Computed properties of Zr4Co5RhNi6 (Fmmm)

This crystal was derived from Zr2Rh3Ni3 (Pmmm; itself a constructed crystal) by replacing 83.3% of the Rh by Co in an ordered pattern.

The geometry is from PBEsol (VASP, 450 eV cutoff) under symmetry constraints. Values from the machine-learned potential PET-OMat-S follow a separate relaxation.

Computing times, on virtual CPUs of a shared Intel Xeon server
Method | k-points | One run
PBEsol (VASP) | 7×7×7 | 5.1 min on 16 CPUs
PET-OMat-S | n/a | under 1 s on 1 CPU
One run is the wall time to compute the 16-atom cell from scratch, at fixed geometry with those k-points, plus any analysis of its bands, orbitals and charges, which differs between methods.

The spins were started parallel, and another order may lie lower.

The crystal is orthorhombic (Fmmm). Its primitive cell in POSCAR format:
Zr4Co5RhNi6
1.0
-3.7009 3.7485 0
3.7009 3.7485 0
0 -3.7485 -7.3527
Ni Zr Co Rh
6 4 5 1
Direct
0.25 0.25 0
0.75 0.75 0
0.8773 0.3773 0.7557
0.3785 0.8785 0.7557
0.6215 0.1215 0.2443
0.1227 0.6227 0.2443
0.8715 0.8802 0.7517
0.3802 0.3715 0.7517
0.6198 0.6285 0.2483
0.1285 0.1198 0.2483
0.7512 0.2512 0.0023
0.2488 0.7488 0.9977
0.5 0 0.5
0 0 0.5
0.5 0.5 0.5
0 0.5 0.5

Formation energy (eV/atom): PBEsol gives −0.361, PET-OMat-S gives −0.349
Spin moment per atom (μB): PBEsol gives 0.28
Volume per atom (Å³): PBEsol gives 12.75, PET-OMat-S gives 13.26
Bulk modulus (GPa): PET-OMat-S gives 165

It has no band gap in PBEsol, and the states at the Fermi level are mainly Co d and Ni d.

At 0 K, PET-OMat-S finds no imaginary vibration in a supercell of 64 atoms. Its PBEsol energy of mixing from Zr2Rh3Ni3 and Zr2Co3Ni3 in the Pmmm structure is +3 meV/atom.